Relaxed structures from a DFT study of CH3CH2CH2 adsorbed on Si-terminated tetragonal WSi2(112)

They can include metastable forms and reference structures, such as a clean host or a free molecule. Learned potentials proposed many of the starting structures, and made any amorphous part.

A slab (C3H7Si60W24), relaxed in rev-vdW-DF2 with the first 48 atoms held:
94
Lattice="12.8777 0 0 -3.2607 9.6582 0 0 0 27.5" pbc="T T F"
Si 3.079 3.092 6
Si 9.518 3.092 6
Si -0.154 6.311 6
Si 6.285 6.311 6
Si 3.051 9.531 6
Si 9.49 9.531 6
Si 5.51 2.3 6.67
Si 11.949 2.3 6.67
Si 2.276 5.519 6.67
Si 8.715 5.519 6.67
Si -0.957 8.739 6.67
Si 5.482 8.739 6.67
W 1.479 1.485 7.322
W 7.918 1.485 7.322
W 4.685 4.705 7.322
W 11.124 4.705 7.322
W 1.451 7.924 7.322
W 7.89 7.924 7.322
Si 3.887 0.671 7.973
Si 10.326 0.671 7.973
Si 0.654 3.89 7.973
Si 7.093 3.89 7.973
Si 3.86 7.109 7.973
Si 10.299 7.109 7.973
Si 3.085 3.098 8.643
Si 9.524 3.098 8.643
Si -0.148 6.317 8.643
Si 6.29 6.317 8.643
Si 3.057 9.537 8.643
Si 9.496 9.537 8.643
W 5.493 2.283 9.294
W 11.932 2.283 9.294
W 2.26 5.503 9.294
W 8.699 5.503 9.294
W -0.973 8.722 9.294
W 5.465 8.722 9.294
Si 1.462 1.468 9.946
Si 7.901 1.468 9.946
Si 4.668 4.688 9.946
Si 11.107 4.688 9.946
Si 1.435 7.907 9.946
Si 7.874 7.907 9.946
Si 3.893 0.676 10.616
Si 10.332 0.676 10.616
Si 0.66 3.896 10.616
Si 7.099 3.896 10.616
Si 3.866 7.115 10.616
Si 10.304 7.115 10.616
W 3.079 3.09 11.27
W 9.512 3.095 11.267
W -0.157 6.309 11.27
W 6.284 6.311 11.274
W 3.05 9.529 11.269
W 9.497 9.525 11.261
Si 5.505 2.299 11.878
Si 11.95 2.298 11.876
Si 2.268 5.518 11.877
Si 8.706 5.52 11.875
Si -0.965 8.739 11.879
Si 5.48 8.738 11.884
Si 7.909 1.446 12.776
Si 1.463 1.456 12.765
Si 4.674 4.674 12.762
Si 11.107 4.673 12.753
Si 1.433 7.891 12.762
Si 7.87 7.906 12.786
W 3.918 0.701 13.177
W 10.355 0.695 13.16
W 0.683 3.922 13.184
W 7.122 3.924 13.185
W 3.884 7.141 13.175
W 10.324 7.139 13.176
Si 3.087 3.046 13.884
Si 9.522 3.036 13.883
Si -0.151 6.268 13.887
Si 6.276 6.293 13.881
Si 3.062 9.472 13.877
Si 9.494 9.494 13.876
Si 5.727 2.194 14.376
Si 12.079 2.239 14.367
Si 2.492 5.434 14.37
Si 8.904 5.435 14.368
Si -0.764 8.653 14.382
Si 5.676 8.66 14.523
H 8.208 7.973 16.122
C 5.505 8.79 16.427
H 4.694 9.524 16.583
H 10.399 0.514 16.753
H 5.132 7.819 16.798
C 7.876 8.178 17.154
C 6.766 9.224 17.182
H 7.532 7.222 17.583
H 8.757 8.507 17.725
H 6.494 9.446 18.228

A slab (C3H7Si60W24), relaxed in rev-vdW-DF2 with the first 48 atoms held:
94
Lattice="12.8777 0 0 -3.2607 9.6582 0 0 0 27.5" pbc="T T F"
Si 3.079 3.092 6
Si 9.518 3.092 6
Si -0.154 6.311 6
Si 6.285 6.311 6
Si 3.051 9.531 6
Si 9.49 9.531 6
Si 5.51 2.3 6.67
Si 11.949 2.3 6.67
Si 2.276 5.519 6.67
Si 8.715 5.519 6.67
Si -0.957 8.739 6.67
Si 5.482 8.739 6.67
W 1.479 1.485 7.322
W 7.918 1.485 7.322
W 4.685 4.705 7.322
W 11.124 4.705 7.322
W 1.451 7.924 7.322
W 7.89 7.924 7.322
Si 3.887 0.671 7.973
Si 10.326 0.671 7.973
Si 0.654 3.89 7.973
Si 7.093 3.89 7.973
Si 3.86 7.109 7.973
Si 10.299 7.109 7.973
Si 3.085 3.098 8.643
Si 9.524 3.098 8.643
Si -0.148 6.317 8.643
Si 6.29 6.317 8.643
Si 3.057 9.537 8.643
Si 9.496 9.537 8.643
W 5.493 2.283 9.294
W 11.932 2.283 9.294
W 2.26 5.503 9.294
W 8.699 5.503 9.294
W -0.973 8.722 9.294
W 5.465 8.722 9.294
Si 1.462 1.468 9.946
Si 7.901 1.468 9.946
Si 4.668 4.688 9.946
Si 11.107 4.688 9.946
Si 1.435 7.907 9.946
Si 7.874 7.907 9.946
Si 3.893 0.676 10.616
Si 10.332 0.676 10.616
Si 0.66 3.896 10.616
Si 7.099 3.896 10.616
Si 3.866 7.115 10.616
Si 10.304 7.115 10.616
W 3.078 3.091 11.272
W 9.525 3.087 11.261
W -0.154 6.31 11.27
W 6.279 6.315 11.266
W 3.052 9.53 11.27
W 9.487 9.529 11.271
Si 5.507 2.3 11.882
Si 11.94 2.3 11.88
Si 2.273 5.518 11.879
Si 8.716 5.518 11.876
Si -0.965 8.737 11.877
Si 5.475 8.739 11.877
Si 1.461 1.454 12.762
Si 7.898 1.47 12.783
Si 4.677 4.667 12.779
Si 11.107 4.675 12.768
Si 1.438 7.893 12.764
Si 7.871 7.893 12.756
W 3.91 0.7 13.168
W 10.35 0.7 13.178
W 0.686 3.921 13.178
W 7.122 3.913 13.16
W 3.889 7.144 13.185
W 10.326 7.141 13.184
Si 3.096 3.037 13.884
Si 9.52 3.056 13.879
Si -0.148 6.269 13.885
Si 6.288 6.261 13.881
Si 3.045 9.513 13.867
Si 9.492 9.489 13.886
Si -0.738 2.218 14.382
Si 2.479 5.425 14.38
Si 8.838 5.463 14.367
Si -0.754 8.663 14.37
Si 5.65 8.67 14.379
Si 5.703 2.209 14.518
C 5.618 2.372 16.419
H 2.106 9.167 16.407
H 5.332 3.428 16.574
H 3.701 1.388 16.689
H 6.659 2.283 16.784
C 4.683 1.434 17.195
C 5.235 0.022 17.374
H 6.215 0.04 17.877
H 1.294 9.061 17.977
H 4.493 1.873 18.189

A slab (C3H7Si60W24), relaxed in rev-vdW-DF2 with the first 48 atoms held:
94
Lattice="12.8777 0 0 -3.2607 9.6582 0 0 0 27.5" pbc="T T F"
Si 3.079 3.092 6
Si 9.518 3.092 6
Si -0.154 6.311 6
Si 6.285 6.311 6
Si 3.051 9.531 6
Si 9.49 9.531 6
Si 5.51 2.3 6.67
Si 11.949 2.3 6.67
Si 2.276 5.519 6.67
Si 8.715 5.519 6.67
Si -0.957 8.739 6.67
Si 5.482 8.739 6.67
W 1.479 1.485 7.322
W 7.918 1.485 7.322
W 4.685 4.705 7.322
W 11.124 4.705 7.322
W 1.451 7.924 7.322
W 7.89 7.924 7.322
Si 3.887 0.671 7.973
Si 10.326 0.671 7.973
Si 0.654 3.89 7.973
Si 7.093 3.89 7.973
Si 3.86 7.109 7.973
Si 10.299 7.109 7.973
Si 3.085 3.098 8.643
Si 9.524 3.098 8.643
Si -0.148 6.317 8.643
Si 6.29 6.317 8.643
Si 3.057 9.537 8.643
Si 9.496 9.537 8.643
W 5.493 2.283 9.294
W 11.932 2.283 9.294
W 2.26 5.503 9.294
W 8.699 5.503 9.294
W -0.973 8.722 9.294
W 5.465 8.722 9.294
Si 1.462 1.468 9.946
Si 7.901 1.468 9.946
Si 4.668 4.688 9.946
Si 11.107 4.688 9.946
Si 1.435 7.907 9.946
Si 7.874 7.907 9.946
Si 3.893 0.676 10.616
Si 10.332 0.676 10.616
Si 0.66 3.896 10.616
Si 7.099 3.896 10.616
Si 3.866 7.115 10.616
Si 10.304 7.115 10.616
W 3.073 3.096 11.265
W 9.518 3.09 11.27
W -0.154 6.31 11.273
W 6.281 6.309 11.271
W 3.058 9.525 11.261
W 9.489 9.529 11.274
Si 5.512 2.299 11.874
Si 11.945 2.298 11.878
Si 2.269 5.52 11.877
Si 8.706 5.518 11.877
Si -0.958 8.738 11.879
Si 5.474 8.739 11.879
Si 1.471 1.449 12.775
Si 7.902 1.455 12.768
Si 4.666 4.674 12.755
Si 11.111 4.673 12.76
Si 1.428 7.905 12.789
Si 7.874 7.893 12.762
W 3.916 0.696 13.158
W 10.359 0.701 13.178
W 0.684 3.923 13.185
W 7.121 3.921 13.183
W 3.884 7.139 13.178
W 10.323 7.139 13.169
Si 3.083 3.041 13.881
Si 9.524 3.047 13.885
Si -0.166 6.289 13.878
Si 6.288 6.267 13.887
Si 3.053 9.494 13.878
Si 9.509 9.475 13.888
Si -0.724 2.204 14.378
Si 5.635 2.242 14.365
Si 2.45 5.446 14.377
Si 8.925 5.436 14.368
Si 5.678 8.652 14.381
Si -0.765 8.664 14.508
C -0.788 8.717 16.412
H 2.11 0.068 16.684
H 0.273 8.678 16.722
H -1.238 6.637 16.804
H 10.225 7.684 16.778
C -1.603 7.633 17.116
C -1.542 7.747 18.639
H -0.506 7.662 19.001
H -1.935 8.718 18.977
H -2.135 6.957 19.122

A slab (C3H7Si60W24), relaxed in rev-vdW-DF2 with the first 48 atoms held:
94
Lattice="12.8777 0 0 -3.2607 9.6582 0 0 0 27.5" pbc="T T F"
Si 3.079 3.092 6
Si 9.518 3.092 6
Si -0.154 6.311 6
Si 6.285 6.311 6
Si 3.051 9.531 6
Si 9.49 9.531 6
Si 5.51 2.3 6.67
Si 11.949 2.3 6.67
Si 2.276 5.519 6.67
Si 8.715 5.519 6.67
Si -0.957 8.739 6.67
Si 5.482 8.739 6.67
W 1.479 1.485 7.322
W 7.918 1.485 7.322
W 4.685 4.705 7.322
W 11.124 4.705 7.322
W 1.451 7.924 7.322
W 7.89 7.924 7.322
Si 3.887 0.671 7.973
Si 10.326 0.671 7.973
Si 0.654 3.89 7.973
Si 7.093 3.89 7.973
Si 3.86 7.109 7.973
Si 10.299 7.109 7.973
Si 3.085 3.098 8.643
Si 9.524 3.098 8.643
Si -0.148 6.317 8.643
Si 6.29 6.317 8.643
Si 3.057 9.537 8.643
Si 9.496 9.537 8.643
W 5.493 2.283 9.294
W 11.932 2.283 9.294
W 2.26 5.503 9.294
W 8.699 5.503 9.294
W -0.973 8.722 9.294
W 5.465 8.722 9.294
Si 1.462 1.468 9.946
Si 7.901 1.468 9.946
Si 4.668 4.688 9.946
Si 11.107 4.688 9.946
Si 1.435 7.907 9.946
Si 7.874 7.907 9.946
Si 3.893 0.676 10.616
Si 10.332 0.676 10.616
Si 0.66 3.896 10.616
Si 7.099 3.896 10.616
Si 3.866 7.115 10.616
Si 10.304 7.115 10.616
W 3.079 3.09 11.27
W 9.512 3.097 11.265
W -0.157 6.31 11.271
W 6.284 6.31 11.271
W 3.051 9.53 11.27
W 9.497 9.526 11.262
Si 5.506 2.298 11.879
Si 11.95 2.299 11.875
Si 2.267 5.518 11.877
Si 8.707 5.522 11.878
Si -0.965 8.739 11.88
Si 5.484 8.735 11.877
Si 1.462 1.455 12.768
Si 7.911 1.455 12.77
Si 4.672 4.675 12.762
Si 11.103 4.676 12.759
Si 1.435 7.893 12.764
Si 7.862 7.905 12.802
W 3.921 0.701 13.18
W 10.351 0.697 13.16
W 0.682 3.921 13.184
W 7.122 3.921 13.184
W 3.884 7.138 13.168
W 10.324 7.139 13.178
Si 9.521 3.049 13.881
Si 3.084 3.051 13.884
Si -0.152 6.269 13.887
Si 6.272 6.299 13.878
Si 3.074 9.487 13.873
Si 9.49 9.496 13.878
Si 5.691 2.224 14.384
Si 12.063 2.249 14.368
Si 2.478 5.445 14.37
Si 8.866 5.465 14.379
Si -0.767 8.657 14.385
Si 5.606 8.712 14.515
H 2.865 8.333 16.421
C 5.696 8.718 16.423
H 6.769 8.537 16.622
H 8.76 0.099 16.744
H 4.82 6.745 16.689
C 4.818 7.726 17.199
C 3.379 8.203 17.387
H 3.351 9.17 17.915
H 2.794 7.479 17.973
H 5.272 7.552 18.189

A slab (C3H7Si60W24), relaxed in rev-vdW-DF2 with the first 48 atoms held:
94
Lattice="12.8777 0 0 -3.2607 9.6582 0 0 0 27.5" pbc="T T F"
Si 3.079 3.092 6
Si 9.518 3.092 6
Si -0.154 6.311 6
Si 6.285 6.311 6
Si 3.051 9.531 6
Si 9.49 9.531 6
Si 5.51 2.3 6.67
Si 11.949 2.3 6.67
Si 2.276 5.519 6.67
Si 8.715 5.519 6.67
Si -0.957 8.739 6.67
Si 5.482 8.739 6.67
W 1.479 1.485 7.322
W 7.918 1.485 7.322
W 4.685 4.705 7.322
W 11.124 4.705 7.322
W 1.451 7.924 7.322
W 7.89 7.924 7.322
Si 3.887 0.671 7.973
Si 10.326 0.671 7.973
Si 0.654 3.89 7.973
Si 7.093 3.89 7.973
Si 3.86 7.109 7.973
Si 10.299 7.109 7.973
Si 3.085 3.098 8.643
Si 9.524 3.098 8.643
Si -0.148 6.317 8.643
Si 6.29 6.317 8.643
Si 3.057 9.537 8.643
Si 9.496 9.537 8.643
W 5.493 2.283 9.294
W 11.932 2.283 9.294
W 2.26 5.503 9.294
W 8.699 5.503 9.294
W -0.973 8.722 9.294
W 5.465 8.722 9.294
Si 1.462 1.468 9.946
Si 7.901 1.468 9.946
Si 4.668 4.688 9.946
Si 11.107 4.688 9.946
Si 1.435 7.907 9.946
Si 7.874 7.907 9.946
Si 3.893 0.676 10.616
Si 10.332 0.676 10.616
Si 0.66 3.896 10.616
Si 7.099 3.896 10.616
Si 3.866 7.115 10.616
Si 10.304 7.115 10.616
W 3.085 3.087 11.261
W 9.517 3.091 11.275
W -0.16 6.315 11.263
W 6.285 6.309 11.269
W 3.048 9.529 11.27
W 9.49 9.53 11.268
Si 5.501 2.3 11.88
Si 11.948 2.298 11.883
Si 2.278 5.517 11.876
Si 8.712 5.517 11.876
Si -0.964 8.74 11.876
Si 5.473 8.738 11.878
Si 1.455 1.468 12.792
Si 7.902 1.455 12.764
Si 4.667 4.674 12.77
Si 11.116 4.672 12.777
Si 1.433 7.896 12.756
Si 7.876 7.894 12.758
W 3.911 0.7 13.178
W 10.35 0.698 13.171
W 0.68 3.915 13.163
W 7.125 3.921 13.178
W 3.887 7.14 13.184
W 10.328 7.143 13.181
Si 9.539 3.043 13.887
Si 3.08 3.058 13.879
Si -0.148 6.271 13.872
Si 6.289 6.271 13.883
Si 3.054 9.489 13.886
Si 9.477 9.515 13.867
Si 5.7 2.218 14.383
Si 8.893 5.447 14.372
Si 2.389 5.47 14.37
Si -0.805 8.682 14.379
Si 5.685 8.664 14.373
Si 12.115 2.237 14.528
H -1.415 4.881 16.082
C 12.084 2.11 16.444
H 11.842 1.057 16.665
H 0.246 2.285 16.779
H 10.096 2.893 16.818
C -1.377 4.514 17.12
C 11.124 3.038 17.199
H -0.354 4.683 17.493
H 10.814 5.136 17.715
H 11.097 2.723 18.257
